Relaxed surfaces of YGe3 (Cmcm)

Miller indices refer to the conventional cell with roughly a = 4.0 Å, b = 21.1 Å, c = 3.9 Å. A slab's termination, or an adsorbate's site, needn't be the most stable one. Unless it was free, the lattice is the bulk crystal's, which may come from another functional.

A (131) slab (24 Ge and 8 Y atoms), relaxed in RPBE:
32
Lattice="5.6952 0 0 1.2829 11.4431 0 0 0 24.182" pbc="T T F"
Ge 3.826 1.946 7.488
Ge 3.763 9.845 7.69
Ge 1.308 1.807 7.921
Ge 3.865 4.405 8.247
Y 5.127 7.106 8.226
Y 6.56 10.751 8.163
Ge 2.269 7.967 8.37
Ge 0.747 4.197 8.746
Ge 3.563 0.987 9.932
Ge 0.952 0.804 10.398
Ge 6.604 8.813 10.479
Ge 4.052 3.413 10.681
Y 2.367 5.899 10.656
Y 3.74 9.656 10.791
Ge 5.213 6.719 11.118
Ge 0.975 3.202 11.18
Ge 2.343 11.19 13.002
Ge 3.8 7.673 13.064
Y 5.272 4.736 13.391
Y 6.646 8.493 13.526
Ge 4.96 10.979 13.501
Ge 2.408 5.58 13.703
Ge 1.082 2.145 13.784
Ge 4.166 1.962 14.25
Ge 2.57 10.195 15.436
Ge 1.048 6.425 15.812
Ge 5.147 9.987 15.935
Y 2.453 3.641 16.019
Y 3.886 7.286 15.956
Ge 0.726 1.142 16.261
Ge 5.25 4.547 16.492
Ge 3.904 1.003 16.694

A (131) slab with O added as an adsorbate (48 Ge, 1 O and 16 Y atoms), relaxed in RPBE with the first 32 atoms held:
65
Lattice="11.3904 0 0 1.2829 11.4431 0 0 0 24.182" pbc="T T F"
Ge 3.826 1.946 6.238
Ge 9.521 1.946 6.238
Ge 3.763 9.845 6.44
Ge 9.458 9.845 6.44
Ge 1.308 1.807 6.671
Ge 7.004 1.807 6.671
Y 6.56 10.751 6.913
Y 12.255 10.751 6.913
Ge 3.865 4.405 6.997
Ge 9.56 4.405 6.997
Y 5.127 7.106 6.976
Y 10.822 7.106 6.976
Ge 2.269 7.967 7.12
Ge 7.965 7.967 7.12
Ge 0.747 4.197 7.496
Ge 6.442 4.197 7.496
Ge 3.563 0.987 8.682
Ge 9.259 0.987 8.682
Ge 0.952 0.804 9.148
Ge 6.647 0.804 9.148
Ge 6.604 8.813 9.229
Ge 12.3 8.813 9.229
Ge 4.052 3.413 9.431
Ge 9.747 3.413 9.431
Y 2.367 5.899 9.406
Y 8.062 5.899 9.406
Y 3.74 9.656 9.541
Y 9.435 9.656 9.541
Ge 0.975 3.202 9.93
Ge 6.67 3.202 9.93
Ge 5.213 6.719 9.868
Ge 10.908 6.719 9.868
Ge 3.804 7.678 11.836
Ge 9.491 7.675 11.803
Ge 2.338 11.2 11.768
Ge 8.003 11.207 11.788
Y 5.252 4.725 12.096
Y 10.944 4.719 12.13
Y 6.647 8.478 12.26
Y 12.342 8.51 12.258
Ge 4.926 10.935 12.322
Ge 10.641 10.978 12.26
Ge 2.411 5.555 12.439
Ge 1.132 2.158 12.547
Ge 8.093 5.555 12.454
Ge 6.791 2.17 12.557
Ge 9.879 1.949 12.977
Ge 4.141 1.951 12.998
Ge 8.285 10.143 14.186
Ge 2.579 10.19 14.213
Ge 0.971 6.452 14.438
Ge 6.769 6.412 14.493
Y 9.559 7.296 14.698
Ge 5.131 9.904 14.737
Ge 10.873 9.974 14.673
Y 8.227 3.593 14.792
Y 3.872 7.079 14.797
Y 2.48 3.727 14.877
Ge 0.744 1.139 15.011
Ge 6.434 1.062 14.986
Ge 5.388 4.321 15.151
Ge 10.959 4.592 15.269
Ge 3.901 0.954 15.428
Ge 9.622 0.979 15.417
O 3.871 5.191 15.967

A (131) slab with O added as an adsorbate (48 Ge, 1 O and 16 Y atoms), relaxed in RPBE with the first 32 atoms held:
65
Lattice="11.3904 0 0 1.2829 11.4431 0 0 0 24.182" pbc="T T F"
Ge 3.826 1.946 6.238
Ge 9.521 1.946 6.238
Ge 3.763 9.845 6.44
Ge 9.458 9.845 6.44
Ge 1.308 1.807 6.671
Ge 7.004 1.807 6.671
Y 6.56 10.751 6.913
Y 12.255 10.751 6.913
Ge 3.865 4.405 6.997
Ge 9.56 4.405 6.997
Y 5.127 7.106 6.976
Y 10.822 7.106 6.976
Ge 2.269 7.967 7.12
Ge 7.965 7.967 7.12
Ge 0.747 4.197 7.496
Ge 6.442 4.197 7.496
Ge 3.563 0.987 8.682
Ge 9.259 0.987 8.682
Ge 0.952 0.804 9.148
Ge 6.647 0.804 9.148
Ge 6.604 8.813 9.229
Ge 12.3 8.813 9.229
Ge 4.052 3.413 9.431
Ge 9.747 3.413 9.431
Y 2.367 5.899 9.406
Y 8.062 5.899 9.406
Y 3.74 9.656 9.541
Y 9.435 9.656 9.541
Ge 0.975 3.202 9.93
Ge 6.67 3.202 9.93
Ge 5.213 6.719 9.868
Ge 10.908 6.719 9.868
Ge 8.005 11.155 11.744
Ge 3.808 7.665 11.803
Ge 9.515 7.668 11.834
Ge 2.369 11.193 11.792
Y 5.245 4.73 12.122
Y 10.925 4.698 12.135
Y 0.971 8.504 12.292
Y 6.658 8.479 12.269
Ge 10.614 10.953 12.269
Ge 2.386 5.572 12.395
Ge 8.073 5.575 12.411
Ge 4.924 10.968 12.438
Ge 6.779 2.108 12.509
Ge 1.132 2.156 12.551
Ge 9.893 1.913 12.973
Ge 4.17 2.022 13.072
Ge 2.586 10.215 14.235
Ge 8.261 10.204 14.197
Ge 6.699 6.316 14.52
Ge 0.876 6.474 14.558
Y 8.168 3.606 14.698
Y 3.829 7.178 14.746
Y 9.455 7.297 14.731
Ge 10.831 9.968 14.698
Ge 5.14 9.939 14.835
Y 2.409 3.805 14.908
Ge 0.701 1.173 15.012
Ge 6.383 1.159 15
Ge 5.332 4.299 15.182
Ge 10.818 4.583 15.27
Ge 9.582 0.988 15.415
Ge 3.86 1.004 15.471
O 2.367 5.952 15.709
